Relaxed structures: In0.1875Al0.25Ga0.5625N/Al0.3125Ga0.6875N on GaN(0001)

Each layer is strained to the substrate's lattice, and an alloy is one quasirandom cell.

A superlattice of the two layers (Al15Ga28In5N48), relaxed in r2SCAN:
96
Lattice="6.364 0 0 -3.182 5.5114 0 0 0 31.1341" pbc="T T T"
N 1.451 0.898 0.642
N 4.911 0.9 0.582
N 3.181 3.799 0.646
N -0.004 3.633 0.682
Al -0.008 1.834 1.317
In 3.188 1.825 1.316
Ga -1.581 4.617 1.312
Ga 1.576 4.623 1.291
N 1.457 4.644 3.241
N -0.005 1.881 3.265
N -1.471 4.641 3.266
N 3.177 1.743 3.416
Al 0 3.69 3.912
Ga 1.574 0.918 3.993
Ga 4.782 0.912 3.978
In 3.168 3.722 4.011
N 0.012 3.682 5.841
N 4.782 0.901 5.938
N 1.59 0.914 5.977
N 3.173 3.679 6.118
Ga 3.206 1.824 6.631
Ga -0.013 1.861 6.56
Ga -1.559 4.574 6.609
Ga 1.564 4.595 6.645
N -0.126 1.884 8.492
N -1.594 4.466 8.54
N 3.311 1.895 8.595
N 1.611 4.613 8.617
In 1.569 0.919 9.235
Al 4.799 0.926 9.196
Ga -0.001 3.657 9.235
Al 3.199 3.683 9.173
N 4.927 0.899 11.092
N 3.196 3.789 11.078
N 0.007 3.618 11.209
N 1.467 0.892 11.341
Ga 1.597 4.61 11.792
Al -0.013 1.834 11.89
In 3.227 1.847 11.874
Ga -1.577 4.581 11.86
N -0.021 1.878 13.822
N -1.471 4.606 13.812
N 1.457 4.626 13.761
N 3.183 1.73 13.974
Ga 1.564 0.897 14.502
Ga 4.785 0.893 14.527
Al 0 3.676 14.478
In 3.163 3.711 14.561
N 0.006 3.666 16.427
N 1.542 0.878 16.482
N 4.819 0.872 16.488
N 3.177 3.705 16.672
Al -0.002 1.831 17.067
Ga 3.181 1.797 17.104
Al -1.571 4.585 17.104
Al 1.57 4.586 17.124
N -0.038 1.816 18.967
N -1.571 4.593 18.985
N 1.571 4.633 19.01
N 3.215 1.798 19.053
Ga 1.579 0.915 19.637
Al 4.782 0.914 19.634
Ga 0 3.66 19.642
Ga 3.182 3.675 19.603
N 4.815 0.938 21.533
N 1.552 0.937 21.589
N 0 3.628 21.59
N 3.183 3.674 21.555
Al -0.006 1.832 22.19
Ga 3.189 1.832 22.179
Ga -1.591 4.59 22.195
Ga 1.592 4.597 22.182
N -0.004 1.837 24.084
N 3.182 1.837 24.136
N -1.592 4.592 24.144
N 1.589 4.595 24.132
Ga 1.583 0.924 24.764
Ga 4.777 0.921 24.765
Ga 0.001 3.668 24.767
Ga 3.178 3.675 24.774
N 1.554 0.907 26.723
N 4.805 0.903 26.718
N 0 3.675 26.732
N 3.177 3.715 26.733
Al -0.005 1.844 27.301
Ga 3.182 1.838 27.332
Al -1.589 4.595 27.296
Al 1.583 4.598 27.308
N -0.04 1.831 29.182
N -1.585 4.597 29.18
N 1.578 4.638 29.2
N 3.213 1.823 29.293
Ga 1.558 0.917 29.84
Al 4.799 0.917 29.836
Ga -0.004 3.672 29.848
Ga 3.179 3.709 29.84

A superlattice of the two layers (Al12Ga32In4N48), relaxed in r2SCAN:
96
Lattice="6.364 0 0 -3.182 5.5114 0 0 0 31.1341" pbc="T T T"
N 3.181 1.728 0.63
N 1.459 4.634 0.645
N -0.002 1.883 0.662
N -1.467 4.632 0.67
Ga 1.594 0.923 1.333
Ga 4.768 0.918 1.317
Al 0.003 3.686 1.307
In 3.171 3.68 1.35
N 0.013 3.686 3.219
N 1.601 0.926 3.322
N 4.77 0.915 3.281
N 3.173 3.68 3.461
Ga -0.013 1.861 3.908
Ga 3.206 1.833 3.998
Ga -1.562 4.583 3.956
Ga 1.567 4.605 3.993
N -0.128 1.885 5.843
N -1.598 4.472 5.889
N 3.309 1.901 5.959
N 1.612 4.62 5.968
Al 3.197 3.691 6.53
In 1.565 0.921 6.593
Al 4.798 0.93 6.553
Ga -0.003 3.662 6.585
N 4.926 0.904 8.448
N 3.196 3.798 8.433
N 0.006 3.623 8.565
N 1.467 0.898 8.698
Al -0.014 1.838 9.245
In 3.227 1.856 9.227
Ga -1.579 4.586 9.22
Ga 1.598 4.616 9.152
N 1.461 4.631 11.123
N -0.022 1.879 11.178
N -1.476 4.611 11.172
N 3.183 1.74 11.323
Al 0 3.679 11.823
Ga 1.568 0.905 11.856
Ga 4.781 0.9 11.884
In 3.163 3.715 11.936
N 1.578 0.9 13.836
N 4.782 0.893 13.844
N 0.007 3.664 13.758
N 3.177 3.663 14.043
Ga -0.002 1.834 14.479
Ga 3.182 1.792 14.513
Ga -1.561 4.585 14.513
Ga 1.562 4.586 14.539
N -0.037 1.811 16.445
N 3.216 1.789 16.475
N -1.573 4.587 16.459
N 1.574 4.627 16.489
Ga 1.585 0.913 17.089
Al 4.776 0.912 17.088
Ga 0 3.655 17.103
Ga 3.183 3.66 17.054
N 1.553 0.934 19.044
N 4.812 0.935 18.987
N 0 3.624 19.049
N 3.183 3.667 19.008
Al -0.006 1.827 19.645
Ga 3.188 1.828 19.64
Ga -1.592 4.586 19.649
Ga 1.592 4.593 19.636
N -0.005 1.834 21.538
N 3.182 1.833 21.595
N -1.592 4.587 21.598
N 1.587 4.59 21.587
Ga 1.58 0.919 22.219
Ga 4.778 0.916 22.22
Ga 0 3.663 22.226
Ga 3.177 3.673 22.229
N 1.55 0.901 24.176
N 4.806 0.898 24.171
N -0.001 3.671 24.196
N 3.175 3.714 24.186
Al -0.007 1.836 24.762
Ga 3.18 1.834 24.772
Al -1.594 4.593 24.756
Al 1.585 4.596 24.769
N -0.042 1.819 26.646
N -1.595 4.597 26.642
N 3.211 1.818 26.723
N 1.584 4.638 26.664
Ga 1.571 0.922 27.299
Al 4.781 0.922 27.297
Ga -0.006 3.669 27.288
Ga 3.177 3.686 27.305
N 1.541 0.945 29.25
N 4.818 0.947 29.194
N -0.005 3.629 29.236
N 3.18 3.684 29.261
Ga 3.185 1.818 29.836
Ga 1.568 4.613 29.846
Al -0.008 1.842 29.873
Ga -1.574 4.608 29.867
